Relaxed surfaces of YB4 (P4/mbm)

Miller indices refer to the conventional cell with roughly a = 7.1 Å, c = 4.0 Å. A slab's termination, or an adsorbate's site, needn't be the most stable one. Unless it was free, the lattice is the bulk crystal's, which may come from another functional.

A (221) slab with N added as an adsorbate (B128NY32), relaxed in RPBE with the first 94 atoms held:
161
Lattice="10.8014 0 0 1.3407 17.8675 0 0 0 23.8755" pbc="T T F"
B 3.095 15.086 6.61
B 2.393 16.427 6.614
Y 11.217 14.522 7.05
B 5.377 2.86 7.075
B 3.76 3.145 7.132
Y 5.11 5.563 7.07
B 2.349 5.806 7.134
B 3.012 7.308 7.07
B 11.438 11.758 7.083
B 9.823 12.068 7.129
B 8.404 14.748 7.129
B 9.065 16.253 7.093
B 4.349 1.63 7.447
B 1.419 7.146 7.434
B 10.398 10.541 7.427
B 7.471 16.079 7.443
B 9.811 2.362 7.473
B 5.076 11.238 7.468
B 3.102 13.752 7.543
Y 1.638 1.658 7.59
B 7.82 4.939 7.618
Y 10.708 4.889 7.594
B 6.11 8.146 7.609
Y 7.705 10.57 7.591
Y 5.997 13.83 7.585
B 1.295 17.18 7.553
B 6.747 3.534 7.719
B 2.622 4.249 7.74
B 4.344 8.052 7.721
B 8.675 13.172 7.718
B 1.998 12.408 7.756
B 10.363 17.019 7.762
B 9.794 0.755 7.933
B 8.479 3.282 7.901
B 5.114 9.625 7.888
B 3.754 12.144 7.925
Y 2.153 9.701 8.038
Y 6.87 0.797 8.051
B 4.162 0.332 8.541
B 10.996 7.698 8.491
B 10.182 9.223 8.491
B 6.306 16.666 8.543
Y 8.2 7.202 8.971
Y 3.529 16.171 9.04
B 0.059 0.049 9.143
B 6.748 4.772 9.09
B 5.376 7.361 9.087
B 3.777 13.426 9.132
B 2.023 13.688 9.082
B 11.432 16.319 9.085
B 8.495 4.499 9.161
B 6.132 8.961 9.15
B 1.809 3.822 9.293
B 7.876 12.745 9.275
B 7.389 3.141 9.421
B 4.382 8.804 9.412
B 2.667 12.058 9.418
B 10.45 17.772 9.426
Y 4.622 3.233 9.722
Y 2.919 6.473 9.72
Y 10.713 12.158 9.719
Y 8.972 15.43 9.724
B 3.036 0.824 9.768
B 10.802 6.516 9.756
B 9.1 9.733 9.757
B 6.09 15.458 9.771
B 5.611 5.828 9.889
B 11.688 14.77 9.876
B 1.28 0.69 10.045
B 7.353 9.61 10.045
B 4.995 14.08 10.032
B 2.025 2.304 10.111
B 0.671 4.849 10.108
B 9.719 5.139 10.058
B 8.102 11.226 10.102
B 6.75 13.79 10.103
Y 9.936 2.407 10.23
Y 5.2 11.327 10.218
B 8.013 0.375 10.697
B 7.182 1.948 10.699
B 3.266 9.303 10.676
B 2.435 10.876 10.678
Y 11.312 8.843 11.146
Y 6.588 17.792 11.158
B 2.346 0.025 11.274
B 3.094 1.641 11.33
B 0.729 6.112 11.317
B 9.776 6.401 11.268
B 8.422 8.947 11.265
B 9.167 10.561 11.33
B 6.793 15.038 11.343
B 5.038 15.329 11.272
B 4.837 5.423 11.486
B 10.901 14.349 11.5
B 1.348 1.519 11.618
B 10.445 4.738 11.616
Y 7.521 4.78 11.648
Y 5.831 8.013 11.645
B 7.413 10.426 11.604
Y 2.826 13.702 11.646
B 5.701 13.661 11.604
Y 11.878 16.959 11.656
B 6.062 2.446 11.963
B 3.045 8.123 11.961
B 1.345 11.338 11.953
B 9.12 17.059 11.956
B 8.604 7.413 12.053
B 3.911 16.373 12.101
B 4.314 2.289 12.223
B 1.953 6.755 12.213
B 10.393 11.195 12.241
B 8.013 15.69 12.242
B 5.065 3.89 12.291
B 3.695 6.481 12.286
B 11.163 12.797 12.293
Y 8.26 12.944 12.338
B 9.766 15.429 12.294
Y 2.246 4.05 12.414
B 6.277 10.913 12.827
B 5.488 12.454 12.832
B 0.263 2.029 12.883
B 10.243 3.545 12.877
Y 8.291 1.546 13.336
Y 3.621 10.485 13.332
B 1.998 7.964 13.45
B 11.494 10.534 13.435
B 8.033 16.976 13.447
B 5.328 1.621 13.485
B 7.757 6.962 13.576
B 1.436 12.108 13.621
B 9.791 16.71 13.618
B 6.097 3.187 13.652
B 3.689 7.716 13.668
B 3.117 15.953 13.66
Y 2.743 0.68 13.784
B 4.332 3.098 13.769
B 2.63 6.306 13.751
B 10.506 11.952 13.819
Y 5.797 15.299 13.791
B 8.687 15.369 13.834
B 5.366 0.008 13.904
B 9.018 4.098 13.936
Y 10.538 6.389 13.905
B 6.086 9.608 13.918
Y 8.794 9.568 13.902
B 4.325 13.051 13.926
B 10.852 0.712 13.951
B 0.702 8.925 14.091
B 8.066 5.431 14.216
B 6.653 8.079 14.218
B 3.39 14.376 14.242
B 1.965 17.054 14.248
B 7.43 3.923 14.303
Y 5.343 5.676 14.316
B 5.051 8.394 14.307
B 2.733 12.874 14.282
Y 11.376 14.612 14.33
B 11.152 17.364 14.29
N 10.409 8.4 14.841
B 9.41 12.702 14.76
B 8.695 14.036 14.768

A (221) slab with N added as an adsorbate (B128NY32), relaxed in RPBE with the first 94 atoms held:
161
Lattice="10.8014 0 0 1.3407 17.8675 0 0 0 23.8755" pbc="T T F"
B 3.095 15.086 6.61
B 2.393 16.427 6.614
Y 11.217 14.522 7.05
B 5.377 2.86 7.075
B 3.76 3.145 7.132
Y 5.11 5.563 7.07
B 2.349 5.806 7.134
B 3.012 7.308 7.07
B 11.438 11.758 7.083
B 9.823 12.068 7.129
B 8.404 14.748 7.129
B 9.065 16.253 7.093
B 4.349 1.63 7.447
B 1.419 7.146 7.434
B 10.398 10.541 7.427
B 7.471 16.079 7.443
B 9.811 2.362 7.473
B 5.076 11.238 7.468
B 3.102 13.752 7.543
Y 1.638 1.658 7.59
B 7.82 4.939 7.618
Y 10.708 4.889 7.594
B 6.11 8.146 7.609
Y 7.705 10.57 7.591
Y 5.997 13.83 7.585
B 1.295 17.18 7.553
B 6.747 3.534 7.719
B 2.622 4.249 7.74
B 4.344 8.052 7.721
B 8.675 13.172 7.718
B 1.998 12.408 7.756
B 10.363 17.019 7.762
B 9.794 0.755 7.933
B 8.479 3.282 7.901
B 5.114 9.625 7.888
B 3.754 12.144 7.925
Y 2.153 9.701 8.038
Y 6.87 0.797 8.051
B 4.162 0.332 8.541
B 10.996 7.698 8.491
B 10.182 9.223 8.491
B 6.306 16.666 8.543
Y 8.2 7.202 8.971
Y 3.529 16.171 9.04
B 0.059 0.049 9.143
B 6.748 4.772 9.09
B 5.376 7.361 9.087
B 3.777 13.426 9.132
B 2.023 13.688 9.082
B 11.432 16.319 9.085
B 8.495 4.499 9.161
B 6.132 8.961 9.15
B 1.809 3.822 9.293
B 7.876 12.745 9.275
B 7.389 3.141 9.421
B 4.382 8.804 9.412
B 2.667 12.058 9.418
B 10.45 17.772 9.426
Y 4.622 3.233 9.722
Y 2.919 6.473 9.72
Y 10.713 12.158 9.719
Y 8.972 15.43 9.724
B 3.036 0.824 9.768
B 10.802 6.516 9.756
B 9.1 9.733 9.757
B 6.09 15.458 9.771
B 5.611 5.828 9.889
B 11.688 14.77 9.876
B 1.28 0.69 10.045
B 7.353 9.61 10.045
B 4.995 14.08 10.032
B 2.025 2.304 10.111
B 0.671 4.849 10.108
B 9.719 5.139 10.058
B 8.102 11.226 10.102
B 6.75 13.79 10.103
Y 9.936 2.407 10.23
Y 5.2 11.327 10.218
B 8.013 0.375 10.697
B 7.182 1.948 10.699
B 3.266 9.303 10.676
B 2.435 10.876 10.678
Y 11.312 8.843 11.146
Y 6.588 17.792 11.158
B 2.346 0.025 11.274
B 3.094 1.641 11.33
B 0.729 6.112 11.317
B 9.776 6.401 11.268
B 8.422 8.947 11.265
B 9.167 10.561 11.33
B 6.793 15.038 11.343
B 5.038 15.329 11.272
B 4.837 5.423 11.486
B 10.901 14.349 11.5
B 1.349 1.521 11.617
B 10.448 4.736 11.617
B 7.418 10.435 11.613
B 5.71 13.661 11.61
Y 7.529 4.781 11.657
Y 5.825 8.011 11.652
Y 2.813 13.69 11.653
Y 11.878 16.96 11.659
B 6.065 2.447 11.963
B 3.059 8.111 11.956
B 1.34 11.346 11.96
B 9.121 17.064 11.966
B 8.637 7.425 12.078
B 3.913 16.376 12.098
B 4.317 2.292 12.221
B 1.954 6.753 12.213
B 10.394 11.192 12.228
B 8.008 15.705 12.235
B 5.073 3.891 12.289
B 3.7 6.479 12.286
B 11.14 12.806 12.321
Y 8.273 12.953 12.339
B 9.763 15.414 12.323
Y 2.249 4.052 12.402
B 0.265 2.034 12.878
B 10.25 3.555 12.882
B 6.318 10.932 12.865
B 5.515 12.467 12.86
Y 8.3 1.567 13.333
Y 3.594 10.451 13.32
B 11.466 10.481 13.447
B 5.333 1.625 13.483
B 1.967 7.966 13.475
B 8.028 16.991 13.453
B 7.819 6.992 13.628
B 1.436 12.085 13.627
B 9.787 16.729 13.629
B 6.102 3.196 13.656
B 3.699 7.718 13.657
B 3.114 15.953 13.66
Y 2.755 0.694 13.787
B 4.336 3.105 13.764
B 2.631 6.31 13.757
Y 10.541 6.356 13.781
Y 8.806 9.538 13.763
B 10.502 11.89 13.805
Y 5.761 15.322 13.77
B 8.655 15.402 13.811
B 5.346 0.01 13.904
B 10.854 0.72 13.938
B 9.027 4.101 13.942
B 11.429 8.872 13.901
B 6.104 9.618 13.938
B 4.325 13.046 13.932
B 8.093 5.44 14.24
B 6.68 8.093 14.239
B 3.386 14.372 14.244
B 1.967 17.064 14.246
B 7.435 3.939 14.311
Y 5.336 5.685 14.305
B 5.068 8.395 14.304
B 2.733 12.863 14.29
B 11.155 17.374 14.298
Y 11.506 14.677 14.414
B 9.497 12.685 14.832
B 8.741 14.119 14.832
N 9.739 13.726 15.792
